Relaxed structures: PtRh2S4

In PtRh2S4, one S atom in 16 was replaced by As or Bi. All runs used one cell of 28 atoms, in which the atoms and the lattice relaxed.

PtRh2S4 (I41/amd), relaxed in r2SCAN:
{"group": "I4_1/amd", "origin": 2, "cell": {"a": 7.065, "c": 9.608}, "sites": [["Pt", "4a", 0, 0.25, 0.875], ["Rh", "8d", 0, 0, 0.5], ["S", "16h", 0, 0.0267, 0.2537]]}

PtRh2S4 (I41/amd), relaxed in PBEsol:
{"group": "I4_1/amd", "origin": 2, "cell": {"a": 6.956, "c": 9.681}, "sites": [["Pt", "4a", 0, 0.25, 0.875], ["Rh", "8d", 0, 0, 0.5], ["S", "16h", 0, 0.0235, 0.2577]]}

PtRh2S4 (I41/amd), relaxed in HSE03 (doubtful: it relaxed to a cell whose proportions differ from the given one's by over 8%):
{"group": "I4_1/amd", "origin": 2, "cell": {"a": 7.272, "c": 8.814}, "sites": [["Pt", "4a", 0, 0.25, 0.875], ["Rh", "8d", 0, 0, 0.5], ["S", "16h", 0, 0.0426, 0.2351]]}

PtRh2S4 (I41/amd), relaxed in HSE06 (doubtful: it relaxed to a cell whose proportions differ from the given one's by over 8%):
{"group": "I4_1/amd", "origin": 2, "cell": {"a": 7.285, "c": 8.729}, "sites": [["Pt", "4a", 0, 0.25, 0.875], ["Rh", "8d", 0, 0, 0.5], ["S", "16h", 0, 0.0438, 0.233]]}

As substituting for S in PtRh2S4 (I41/amd), 1 in 16, relaxed in r2SCAN:
28
Lattice="-4.9531 -4.9531 0.0041 -4.951 4.951 0 0.0039 0.0039 -9.8665" pbc="T T T"
Pt -4.958 -0.007 -9.849
S -1.134 1.131 -8.726
S -3.82 3.817 -8.726
Rh -3.728 -3.728 -8.613
Rh -1.243 -1.243 -8.616
S -3.596 -1.337 -8.526
S -6.288 1.355 -8.526
Pt -7.412 -2.461 -7.397
S -3.591 -3.591 -6.246
S -1.333 -1.333 -6.19
Rh -3.694 -1.22 -6.167
Rh -6.171 1.257 -6.167
S -6.071 -1.12 -6.073
S -3.804 1.148 -6.082
Pt -4.934 -4.934 -4.938
S -3.823 -1.113 -3.806
S -6.064 1.128 -3.806
Rh -6.185 -1.234 -3.689
Rh -3.701 1.25 -3.717
S -6.296 -3.603 -3.592
S -8.554 -1.345 -3.592
Pt -2.561 -2.561 -2.534
S -6.238 -1.287 -1.336
S -3.61 1.341 -1.341
As -1.179 -1.179 -1.177
Rh -1.262 1.251 -1.235
Rh -3.7 3.689 -1.235
S -3.845 -3.845 -1.109

As substituting for S in PtRh2S4 (I41/amd), 1 in 16, relaxed in PBEsol:
28
Lattice="-4.9043 -4.9043 -0.004 -4.8967 4.8967 0 -0.0041 -0.0041 -9.8299" pbc="T T T"
Pt -4.906 -0.009 -9.811
S -1.135 1.118 -8.706
S -3.778 3.762 -8.706
Rh -3.699 -3.699 -8.594
Rh -1.228 -1.228 -8.565
S -3.566 -1.335 -8.495
S -6.231 1.331 -8.495
Pt -7.338 -2.441 -7.37
S -3.565 -3.565 -6.25
S -1.317 -1.317 -6.183
Rh -3.657 -1.213 -6.152
Rh -6.11 1.239 -6.152
S -3.765 1.131 -6.051
S -6.015 -1.119 -6.04
Pt -4.882 -4.882 -4.915
S -3.79 -1.119 -3.815
S -6.016 1.106 -3.815
Rh -6.13 -1.233 -3.677
Rh -3.672 1.225 -3.708
S -1.334 1.323 -3.567
S -3.574 3.563 -3.567
Pt -2.545 -2.545 -2.534
S -3.58 1.317 -1.352
S -6.171 -1.274 -1.344
Rh -6.154 -3.646 -1.228
Rh -8.543 -1.258 -1.228
As -1.174 -1.174 -1.163
S -3.81 -3.81 -1.108

Bi substituting for S in PtRh2S4 (I41/amd), 1 in 16, relaxed in r2SCAN:
28
Lattice="-4.9956 -4.9956 -0.0232 -4.9437 4.9437 0 -0.0226 -0.0226 -9.9694" pbc="T T T"
Pt -4.959 -0.015 -9.928
S -1.172 1.112 -8.809
S -3.832 3.771 -8.809
Rh -3.796 -3.796 -8.729
S -3.635 -1.396 -8.621
Rh -1.27 -1.27 -8.55
S -6.34 1.309 -8.621
Pt -7.444 -2.5 -7.45
S -3.641 -3.641 -6.361
Rh -3.702 -1.249 -6.257
Rh -6.193 1.241 -6.257
S -1.331 -1.331 -6.189
S -6.103 -1.159 -6.166
S -3.822 1.122 -6.155
Pt -4.957 -4.957 -4.965
S -3.879 -1.161 -3.921
S -6.105 1.064 -3.921
Rh -6.214 -1.271 -3.751
Rh -3.728 1.215 -3.776
S -6.364 -3.64 -3.636
S -8.583 -1.421 -3.636
Pt -2.783 -2.783 -2.741
S -6.173 -1.229 -1.384
S -3.639 1.305 -1.396
Rh -6.302 -3.572 -1.256
Rh -8.516 -1.359 -1.256
Bi -1.265 -1.265 -1.248
S -3.945 -3.945 -1.142

Bi substituting for S in PtRh2S4 (I41/amd), 1 in 16, relaxed in PBEsol:
28
Lattice="-4.9705 -4.9705 -0.0682 -4.881 4.881 0 -0.0675 -0.0675 -9.8851" pbc="T T T"
Pt -4.949 -0.068 -9.859
Rh -3.837 -3.837 -8.704
S -1.219 1.039 -8.734
S -3.842 3.662 -8.734
S -3.666 -1.471 -8.59
S -6.352 1.215 -8.59
Rh -1.324 -1.324 -8.422
Pt -7.394 -2.513 -7.414
S -3.649 -3.649 -6.359
Rh -3.656 -1.276 -6.248
Rh -6.157 1.225 -6.248
S -1.32 -1.32 -6.109
S -6.061 -1.18 -6.148
S -3.806 1.075 -6.127
Pt -4.936 -4.936 -4.938
S -3.867 -1.189 -3.929
S -6.07 1.014 -3.929
Rh -3.715 1.166 -3.771
Rh -6.18 -1.299 -3.745
S -1.379 1.331 -3.578
S -3.55 3.502 -3.578
Pt -2.784 -2.784 -2.735
S -6.115 -1.234 -1.401
S -3.62 1.261 -1.417
Rh -6.289 -3.535 -1.288
Rh -8.416 -1.408 -1.288
S -3.955 -3.955 -1.176
Bi -1.269 -1.269 -1.227

Bi substituting for S in PtRh2S4 (I41/amd), 1 in 16, relaxed in HSE03:
28
Lattice="-5.0249 -5.0249 -0.0342 -5.0125 5.0125 0 -0.0344 -0.0344 -9.6679" pbc="T T T"
Pt -5.055 -0.042 -9.672
S -6.145 -3.935 -8.487
Rh -3.801 -3.801 -8.458
S -8.947 -1.132 -8.487
S -3.63 -1.405 -8.394
S -6.418 1.383 -8.394
Rh -1.27 -1.27 -8.334
Pt -7.525 -2.512 -7.247
S -3.64 -3.64 -6.122
Rh -3.764 -1.265 -6.068
S -6.122 -1.109 -6.075
Rh -6.278 1.248 -6.068
S -1.389 -1.389 -5.99
S -3.922 1.091 -6.035
Pt -5.027 -5.027 -4.815
Rh -6.288 -1.275 -3.662
S -3.975 -1.113 -3.738
S -6.125 1.038 -3.738
Rh -3.769 1.244 -3.637
S -1.418 1.389 -3.521
S -3.624 3.595 -3.521
Pt -2.774 -2.774 -2.743
S -6.283 -1.271 -1.335
Bi -1.247 -1.247 -1.329
S -3.641 1.372 -1.304
S -3.986 -3.986 -1.156
Rh -6.326 -3.626 -1.2
Rh -8.638 -1.313 -1.2

Bi substituting for S in PtRh2S4 (I41/amd), 1 in 16, relaxed in HSE06:
28
Lattice="-5.0305 -5.0305 -0.0423 -5.019 5.019 0 -0.0426 -0.0426 -9.6253" pbc="T T T"
Pt -5.081 -0.062 -9.645
S -6.153 -3.945 -8.44
Rh -3.81 -3.81 -8.422
S -3.635 -1.414 -8.367
S -8.964 -1.134 -8.44
S -6.433 1.384 -8.367
Rh -1.275 -1.275 -8.311
Pt -7.539 -2.52 -7.208
S -3.644 -3.644 -6.09
S -6.125 -1.106 -6.074
S -1.398 -1.398 -5.967
Rh -3.769 -1.271 -6.046
S -3.937 1.082 -6.027
Rh -6.29 1.25 -6.046
Pt -5.043 -5.043 -4.797
Rh -6.296 -1.277 -3.655
S -3.987 -1.11 -3.717
S -6.129 1.032 -3.717
Rh -3.774 1.245 -3.618
S -1.424 1.39 -3.505
S -3.629 3.595 -3.505
Pt -2.774 -2.774 -2.747
Bi -1.245 -1.245 -1.352
S -6.298 -1.279 -1.342
S -3.65 1.369 -1.293
S -3.998 -3.998 -1.163
Rh -6.339 -3.635 -1.193
Rh -8.654 -1.32 -1.193
